Relaxed surfaces of DyPtAl (Pnma)

Miller indices refer to the conventional cell with roughly a = 6.8 Å, b = 4.4 Å, c = 7.7 Å. A slab's termination, or an adsorbate's site, needn't be the most stable one. Unless it was free, the lattice is the bulk crystal's, which may come from another functional.

A (101) slab (8 Al, 8 Dy and 8 Pt atoms), relaxed in r2SCAN:
24
Lattice="4.4034 0 0 0 10.3317 0 0 0 24.0503" pbc="T T F"
Dy 3.303 9.751 7.756
Dy 1.101 4.848 7.999
Pt 1.101 7.668 7.968
Al 3.303 2.531 8.381
Pt 1.101 1.181 8.796
Al 3.303 6.964 8.974
Pt 3.303 4.564 9.925
Al 1.101 9.167 9.934
Al 1.101 3.146 10.537
Dy 3.303 0.93 10.918
Dy 1.101 6.338 11.247
Pt 3.303 8.42 11.169
Dy 3.303 3.993 12.804
Pt 1.101 1.912 12.881
Dy 1.101 9.401 13.132
Al 3.303 7.186 13.513
Al 3.303 1.165 14.116
Pt 1.101 5.768 14.125
Al 1.101 3.368 15.076
Pt 3.303 9.15 15.254
Al 1.101 7.801 15.669
Pt 3.303 2.664 16.082
Dy 3.303 5.484 16.051
Dy 1.101 0.581 16.294

A (101) slab with H added as an adsorbate (16 Al, 16 Dy, 1 H and 16 Pt atoms), relaxed in r2SCAN with the first 24 atoms held:
49
Lattice="8.8068 0 0 0 10.3317 0 0 0 24.0503" pbc="T T F"
Dy 3.303 9.751 6.506
Dy 7.706 9.751 6.506
Dy 1.101 4.848 6.749
Dy 5.504 4.848 6.749
Pt 1.101 7.668 6.718
Pt 5.504 7.668 6.718
Al 3.303 2.531 7.131
Al 7.706 2.531 7.131
Pt 1.101 1.181 7.546
Pt 5.504 1.181 7.546
Al 3.303 6.964 7.724
Al 7.706 6.964 7.724
Pt 3.303 4.564 8.675
Pt 7.706 4.564 8.675
Al 1.101 9.167 8.684
Al 5.504 9.167 8.684
Al 1.101 3.146 9.287
Al 5.504 3.146 9.287
Dy 3.303 0.93 9.668
Dy 7.706 0.93 9.668
Pt 3.303 8.42 9.919
Pt 7.706 8.42 9.919
Dy 1.101 6.338 9.997
Dy 5.504 6.338 9.997
Pt 1.093 1.912 11.62
Pt 5.51 1.912 11.618
Dy 3.302 3.991 11.589
Dy 7.706 3.988 11.569
Dy 1.106 9.414 11.895
Dy 5.498 9.415 11.895
Al 3.302 7.175 12.259
Al 7.704 7.199 12.272
Al 7.704 1.15 12.869
Al 3.302 1.2 12.882
Pt 1.091 5.794 12.867
Pt 5.512 5.792 12.866
Al 1.137 3.385 13.806
Al 5.468 3.383 13.803
Pt 3.301 9.142 13.973
Pt 7.705 9.158 14.012
Al 1.095 7.812 14.431
Al 5.51 7.812 14.43
Pt 7.705 2.651 14.797
Dy 3.302 5.472 14.807
Dy 7.705 5.474 14.8
Pt 3.302 2.648 14.933
Dy 1.133 0.615 15.094
Dy 5.466 0.615 15.096
H 3.327 1.61 16.294

A (101) slab with H added as an adsorbate (16 Al, 16 Dy, 1 H and 16 Pt atoms), relaxed in r2SCAN with the first 24 atoms held:
49
Lattice="8.8068 0 0 0 10.3317 0 0 0 24.0503" pbc="T T F"
Dy 3.303 9.751 6.506
Dy 7.706 9.751 6.506
Dy 1.101 4.848 6.749
Dy 5.504 4.848 6.749
Pt 1.101 7.668 6.718
Pt 5.504 7.668 6.718
Al 3.303 2.531 7.131
Al 7.706 2.531 7.131
Pt 1.101 1.181 7.546
Pt 5.504 1.181 7.546
Al 3.303 6.964 7.724
Al 7.706 6.964 7.724
Pt 3.303 4.564 8.675
Pt 7.706 4.564 8.675
Al 1.101 9.167 8.684
Al 5.504 9.167 8.684
Al 1.101 3.146 9.287
Al 5.504 3.146 9.287
Dy 3.303 0.93 9.668
Dy 7.706 0.93 9.668
Pt 3.303 8.42 9.919
Pt 7.706 8.42 9.919
Dy 1.101 6.338 9.997
Dy 5.504 6.338 9.997
Pt 1.099 1.894 11.645
Pt 5.506 1.893 11.646
Dy 3.303 4.004 11.577
Dy 7.706 3.991 11.565
Dy 1.11 9.38 11.884
Dy 5.496 9.38 11.884
Al 3.302 7.245 12.297
Al 7.706 7.202 12.269
Al 3.302 1.137 12.869
Al 7.706 1.14 12.889
Pt 1.101 5.777 12.876
Pt 5.503 5.777 12.875
Al 1.091 3.387 13.827
Al 5.514 3.387 13.827
Pt 7.706 9.157 14.069
Pt 3.303 9.087 14.185
Al 1.043 7.794 14.432
Al 5.563 7.793 14.431
Pt 3.303 2.735 14.794
Pt 7.706 2.684 14.829
Dy 3.303 5.541 14.807
Dy 7.706 5.494 14.816
Dy 1.121 0.574 15.049
Dy 5.483 0.574 15.049
H 3.304 9.793 15.748

A (101) slab with CO added as an adsorbate (16 Al, 1 C, 16 Dy, 1 O and 16 Pt atoms), relaxed in r2SCAN with the first 24 atoms held:
50
Lattice="8.8068 0 0 0 10.3317 0 0 0 24.0503" pbc="T T F"
Dy 3.303 9.751 6.506
Dy 7.706 9.751 6.506
Dy 1.101 4.848 6.749
Dy 5.504 4.848 6.749
Pt 1.101 7.668 6.718
Pt 5.504 7.668 6.718
Al 3.303 2.531 7.131
Al 7.706 2.531 7.131
Pt 1.101 1.181 7.546
Pt 5.504 1.181 7.546
Al 3.303 6.964 7.724
Al 7.706 6.964 7.724
Pt 3.303 4.564 8.675
Pt 7.706 4.564 8.675
Al 1.101 9.167 8.684
Al 5.504 9.167 8.684
Al 1.101 3.146 9.287
Al 5.504 3.146 9.287
Dy 3.303 0.93 9.668
Dy 7.706 0.93 9.668
Pt 3.303 8.42 9.919
Pt 7.706 8.42 9.919
Dy 1.101 6.338 9.997
Dy 5.504 6.338 9.997
Pt 1.101 1.907 11.621
Pt 5.499 1.911 11.616
Dy 3.295 4.001 11.59
Dy 7.706 3.978 11.586
Dy 1.136 9.409 11.884
Dy 5.473 9.414 11.901
Al 3.301 7.175 12.236
Al 7.708 7.2 12.26
Al 7.699 1.112 12.821
Pt 1.102 5.818 12.854
Pt 5.503 5.795 12.865
Al 3.323 1.225 12.954
Al 1.172 3.432 13.81
Al 5.426 3.374 13.795
Pt 3.315 9.099 13.988
Pt 7.727 9.162 13.99
Al 1.076 7.819 14.433
Al 5.561 7.81 14.435
Pt 7.714 2.685 14.673
Dy 7.702 5.482 14.796
Dy 3.305 5.586 14.82
Dy 1.108 0.62 15.029
Pt 3.306 2.709 15.019
Dy 5.542 0.577 15.162
C 3.858 1.951 16.666
O 4.609 1.209 17.261

A (101) slab with CO added as an adsorbate (16 Al, 1 C, 16 Dy, 1 O and 16 Pt atoms), relaxed in r2SCAN with the first 24 atoms held:
50
Lattice="8.8068 0 0 0 10.3317 0 0 0 24.0503" pbc="T T F"
Dy 3.303 9.751 6.506
Dy 7.706 9.751 6.506
Dy 1.101 4.848 6.749
Dy 5.504 4.848 6.749
Pt 1.101 7.668 6.718
Pt 5.504 7.668 6.718
Al 3.303 2.531 7.131
Al 7.706 2.531 7.131
Pt 1.101 1.181 7.546
Pt 5.504 1.181 7.546
Al 3.303 6.964 7.724
Al 7.706 6.964 7.724
Pt 3.303 4.564 8.675
Pt 7.706 4.564 8.675
Al 1.101 9.167 8.684
Al 5.504 9.167 8.684
Al 1.101 3.146 9.287
Al 5.504 3.146 9.287
Dy 3.303 0.93 9.668
Dy 7.706 0.93 9.668
Pt 3.303 8.42 9.919
Pt 7.706 8.42 9.919
Dy 1.101 6.338 9.997
Dy 5.504 6.338 9.997
Pt 1.1 1.902 11.608
Pt 5.505 1.902 11.608
Dy 3.303 4.015 11.57
Dy 7.706 3.972 11.577
Dy 1.136 9.408 11.885
Dy 5.469 9.408 11.885
Al 3.303 7.185 12.258
Al 7.706 7.189 12.267
Al 7.706 1.109 12.819
Pt 1.112 5.78 12.876
Pt 5.493 5.78 12.877
Al 3.302 1.251 12.967
Al 1.177 3.365 13.794
Al 5.428 3.365 13.793
Pt 3.303 9.115 14.016
Pt 7.706 9.164 13.993
Al 1.057 7.805 14.434
Al 5.548 7.805 14.434
Pt 7.706 2.659 14.698
Dy 7.706 5.451 14.793
Dy 3.302 5.563 14.831
Dy 1.107 0.592 15.055
Dy 5.499 0.592 15.054
Pt 3.303 2.685 15.115
C 3.312 2.962 16.985
O 3.322 3.093 18.139

A (101) slab with CO added as an adsorbate (16 Al, 1 C, 16 Dy, 1 O and 16 Pt atoms), relaxed in r2SCAN with the first 24 atoms held:
50
Lattice="8.8068 0 0 0 10.3317 0 0 0 24.0503" pbc="T T F"
Dy 3.303 9.751 6.506
Dy 7.706 9.751 6.506
Dy 1.101 4.848 6.749
Dy 5.504 4.848 6.749
Pt 1.101 7.668 6.718
Pt 5.504 7.668 6.718
Al 3.303 2.531 7.131
Al 7.706 2.531 7.131
Pt 1.101 1.181 7.546
Pt 5.504 1.181 7.546
Al 3.303 6.964 7.724
Al 7.706 6.964 7.724
Pt 3.303 4.564 8.675
Pt 7.706 4.564 8.675
Al 1.101 9.167 8.684
Al 5.504 9.167 8.684
Al 1.101 3.146 9.287
Al 5.504 3.146 9.287
Dy 3.303 0.93 9.668
Dy 7.706 0.93 9.668
Pt 3.303 8.42 9.919
Pt 7.706 8.42 9.919
Dy 1.101 6.338 9.997
Dy 5.504 6.338 9.997
Pt 1.101 1.866 11.587
Dy 3.29 4.016 11.589
Dy 7.718 4.016 11.589
Pt 5.504 1.928 11.656
Dy 1.101 9.32 11.898
Dy 5.504 9.401 11.863
Al 3.331 7.148 12.322
Al 7.677 7.148 12.322
Al 3.283 1.155 12.825
Al 7.726 1.155 12.825
Pt 5.504 5.74 12.83
Pt 1.101 5.839 12.82
Al 1.101 3.377 13.716
Al 5.504 3.485 13.907
Pt 3.335 9.176 13.951
Pt 7.674 9.176 13.951
Al 5.504 7.727 14.359
Al 1.101 7.895 14.487
Pt 3.287 2.666 14.766
Pt 7.722 2.666 14.766
Dy 5.504 0.609 14.983
Dy 1.101 0.681 15.019
Dy 3.075 5.519 15.048
Dy 7.933 5.519 15.048
C 1.101 6.613 15.827
O 1.101 5.48 16.454
